Relaxed structures: Amm2 La4O4Se3(100) on R-3m TlErS2(0001)

2 cells of La4O4Se3(100) on 4 of TlErS2(0001), with [010] along [11-20]; the film is strained by +3.9% and −3.6% in the plane and +0.1% along its normal. The learned potential PET-MAD placed the film on the substrate, for up to three pairs of terminations. DFT then relaxed up to 6 Å on each side of the interface, with the rest of the substrate held and the rest of the film rigid, and the same atoms of each slab alone.

The interface (12 Er, 24 La, 24 O, 24 S, 18 Se and 12 Tl atoms), relaxed in r2SCAN+rVV10:
114
Lattice="-1.9727 3.4168 0 -11.8361 -6.8336 0 0 0 64" pbc="T T F"
Tl -9.956 -3.468 7.729
Tl -4.038 -0.051 7.729
S -7.927 -4.573 9.591
S -2.01 -1.156 9.591
S -11.812 -4.535 9.656
S -5.894 -1.118 9.656
Er -7.878 -2.268 11.097
Er -1.96 1.149 11.097
Er -9.88 -5.7 11.174
Er -3.962 -2.283 11.174
S -5.951 -3.43 12.643
S -0.033 -0.014 12.643
S -9.833 -3.393 12.664
S -3.915 0.024 12.664
Tl -11.836 -4.556 14.895
Tl -7.891 -4.556 14.895
Tl -5.918 -1.139 14.895
Tl -1.973 -1.139 14.895
S -9.863 -5.695 17.151
S -7.891 -2.278 17.151
S -3.945 -2.278 17.151
S -1.973 1.139 17.151
Er -9.863 -3.417 18.629
Er -5.918 -3.417 18.629
Er -3.945 0 18.629
Er 0 0 18.629
S -11.836 -4.556 20.108
S -7.891 -4.556 20.108
S -5.918 -1.139 20.108
S -1.973 -1.139 20.108
Tl -9.863 -5.695 22.364
Tl -7.891 -2.278 22.364
Tl -3.945 -2.278 22.364
Tl -1.973 1.139 22.364
S -5.92 -3.415 24.537
S -9.867 -3.414 24.613
S -0.043 -0.017 24.648
S -3.93 0.015 24.673
Er -5.936 -1.147 25.984
Er -11.879 -4.572 26.104
Er -7.874 -4.542 26.079
Er -1.974 -1.132 26.227
S -9.837 -5.67 27.501
S -7.855 -2.253 27.548
S -4.038 -2.329 27.589
S -1.978 1.145 27.646
Tl -10.151 -3.575 29.543
Tl -5.927 -1.146 29.543
La -2.405 0.967 30.727
O -2.476 -1.35 30.819
Se -11.133 -6.359 30.871
O -8.603 -4.881 32.946
La -10.607 -3.759 32.883
La -3.493 -1.934 32.858
O -3.417 0.387 32.874
Se -6.633 -1.467 33.582
Se -11.59 -6.606 33.764
La -7.546 -4.272 34.915
O -9.678 -3.224 35.043
O -2.717 -1.484 35.032
La -2.51 0.913 35.061
Se -6.489 -1.387 36.055
Se -11.53 -6.573 36.299
O -8.317 -4.715 37.194
O -3.385 0.41 37.194
La -10.452 -3.674 37.262
La -3.548 -1.966 37.262
Se -10.926 -6.255 39.276
La -7.26 -4.078 39.274
O -9.296 -2.999 39.275
O -2.392 -1.29 39.275
Se -5.994 -1.13 39.276
La -2.328 1.048 39.274
La -10.452 -3.674 41.29
La -3.548 -1.965 41.29
O -8.317 -4.716 41.355
O -3.385 0.409 41.355
Se -11.505 -6.539 42.307
Se -6.573 -1.413 42.307
La -7.488 -4.215 43.546
O -9.638 -3.192 43.547
O -2.733 -1.483 43.547
La -2.556 0.91 43.546
Se -11.507 -6.54 44.789
Se -6.575 -1.415 44.789
O -8.317 -4.715 45.737
O -3.385 0.41 45.737
La -10.452 -3.674 45.805
La -3.548 -1.966 45.805
Se -10.926 -6.255 47.819
La -7.26 -4.078 47.817
O -9.296 -2.999 47.818
O -2.392 -1.29 47.818
Se -5.994 -1.13 47.819
La -2.328 1.048 47.817
La -10.452 -3.674 49.833
La -3.548 -1.965 49.833
O -8.317 -4.716 49.898
O -3.385 0.409 49.898
Se -11.505 -6.539 50.85
Se -6.573 -1.413 50.85
La -7.388 -4.172 51.963
O -9.589 -3.168 51.999
O -2.789 -1.523 52.084
La -2.637 0.845 52.176
Se -11.565 -6.576 53.365
Se -6.623 -1.449 53.474
O -8.383 -4.746 54.048
La -10.432 -3.651 54.121
O -3.615 0.281 54.203
La -3.629 -2.003 54.377
La -7.229 -4.076 55.969
O -9.272 -2.984 56.058
Se -6.163 -1.185 56.284

The strained slab of Amm2 La4O4Se3(100) alone (24 La, 24 O and 18 Se atoms), relaxed in r2SCAN+rVV10:
66
Lattice="-1.9727 3.4168 0 -11.8361 -6.8336 0 0 0 40.32" pbc="T T F"
Se -11.092 -6.311 7.412
O -2.372 -1.277 7.621
La -2.297 1.044 7.724
La -10.55 -3.721 9.312
O -8.572 -4.858 9.483
La -3.537 -1.95 9.555
O -3.474 0.364 9.627
Se -11.598 -6.604 10.197
Se -6.676 -1.485 10.235
La -7.609 -4.303 11.517
O -9.731 -3.25 11.607
O -2.734 -1.487 11.687
La -2.507 0.921 11.732
Se -6.538 -1.411 12.693
Se -11.541 -6.574 12.824
O -8.364 -4.737 13.802
O -3.432 0.388 13.802
La -10.499 -3.696 13.87
La -3.594 -1.988 13.87
Se -10.973 -6.276 15.884
La -7.306 -4.099 15.882
O -9.343 -3.02 15.883
O -2.438 -1.312 15.883
Se -6.041 -1.151 15.884
La -2.374 1.026 15.882
La -10.499 -3.695 17.898
La -3.594 -1.987 17.898
O -8.364 -4.738 17.963
O -3.432 0.388 17.963
Se -11.551 -6.56 18.915
Se -6.619 -1.435 18.915
La -7.534 -4.237 20.154
O -9.684 -3.214 20.155
O -2.78 -1.505 20.155
La -2.603 0.888 20.154
Se -11.553 -6.561 21.397
Se -6.621 -1.436 21.397
O -8.364 -4.737 22.345
O -3.432 0.388 22.345
La -10.499 -3.696 22.413
La -3.594 -1.988 22.413
Se -10.973 -6.276 24.427
La -7.306 -4.099 24.425
O -9.343 -3.02 24.426
O -2.438 -1.312 24.426
Se -6.041 -1.151 24.427
La -2.374 1.026 24.425
La -10.499 -3.695 26.441
La -3.594 -1.987 26.441
O -8.364 -4.738 26.506
O -3.432 0.388 26.506
Se -11.551 -6.56 27.458
Se -6.619 -1.435 27.458
La -7.434 -4.194 28.571
O -9.636 -3.19 28.607
O -2.836 -1.544 28.692
La -2.684 0.824 28.784
Se -11.612 -6.598 29.973
Se -6.67 -1.47 30.082
O -8.429 -4.768 30.656
La -10.479 -3.672 30.729
O -3.662 0.26 30.811
La -3.676 -2.025 30.985
La -7.276 -4.097 32.577
O -9.318 -3.005 32.666
Se -6.209 -1.206 32.892
